Relaxed surfaces of GaZnN4Ba4 (C2/m)

Miller indices refer to the conventional cell with roughly a = 13.4 Å, b = 4.2 Å, c = 8.3 Å, beta = 108.1°. A slab's termination, or an adsorbate's site, needn't be the most stable one. Unless it was free, the lattice is the bulk crystal's, which may come from another functional.

A (11-2) slab (16 Ba, 4 Ga, 16 N and 4 Zn atoms), relaxed in r2SCAN+rVV10 with the first 20 atoms held:
40
Lattice="7.0086 0 0 2.0738 10.6971 0 0 0 24.6968" pbc="T T F"
Ba 1.526 7.233 10.848
Ba 5.039 8.863 10.845
Zn 6.999 0 10.876
N 1.646 0.779 10.865
Ba 4.024 1.834 10.907
Ba 7.538 3.464 10.904
N 2.902 4.597 10.874
Ga 4.532 5.349 10.876
N 6.161 6.101 10.878
N 7.417 9.918 10.887
Ba 1.727 0.841 13.79
N 4.105 1.896 13.832
Zn 5.761 2.675 13.821
N 7.416 3.454 13.81
Ba 6.299 6.139 13.849
N 1.663 7.271 13.819
Ga 3.293 8.023 13.821
N 4.923 8.776 13.823
Ba 7.296 9.908 13.793
Ba 2.785 4.509 13.852
Ba 6.335 6.266 7.939
Ba 1.817 0.821 8.003
Ga 5.681 2.844 8.007
Ba 2.672 4.548 7.979
Zn 3.328 8 7.982
Ba 7.279 9.858 7.974
N 4.189 1.807 8.069
N 7.438 3.3 8.068
N 1.678 7.219 8.099
N 4.981 8.785 8.092
N 1.562 0.868 16.628
N 2.844 4.588 16.605
N 6.147 6.154 16.598
N 7.395 10.073 16.629
Ba 3.934 1.854 16.693
Ba 7.554 3.515 16.723
Zn 4.497 5.372 16.715
Ba 5.153 8.825 16.718
Ga 2.144 10.529 16.69
Ba 1.49 7.106 16.757

A (11-1) slab (12 Ba, 3 Ga, 12 N and 3 Zn atoms), relaxed in r2SCAN+rVV10 with the first 12 atoms held:
30
Lattice="7.0086 0 0 3.3123 8.5461 0 0 0 26.2998" pbc="T T F"
Ba 2.764 3.274 11.027
Ba 6.278 4.806 11.586
N 8.656 5.781 11.989
Zn 3.303 6.517 12.247
N 4.958 7.252 12.505
Ba 7.336 8.228 12.908
Ba 0.529 1.213 13.467
N 2.902 2.286 13.829
Ga 4.532 2.991 14.09
N 6.161 3.697 14.352
Ba 8.534 4.77 14.713
Ba 5.039 6.301 15.273
Ba 7.545 3.501 7.934
N 2.731 4.549 8.626
Zn 4.48 5.019 8.628
N 6.215 5.566 8.937
Ba 8.484 6.783 9.226
Ba 5.148 8.23 9.844
N 4.158 0.62 10.312
N 7.418 2.076 10.253
Ga 5.693 1.558 10.54
N 0.407 0.283 15.968
N 7.395 7.293 15.981
Zn 9.077 8.049 16.026
Ba 2.713 1.168 16.501
Ba 6.436 2.685 17.121
N 1.715 3.987 17.469
Ga 3.415 4.437 17.776
N 5.106 4.934 17.768
Ba 7.32 6.128 18.368
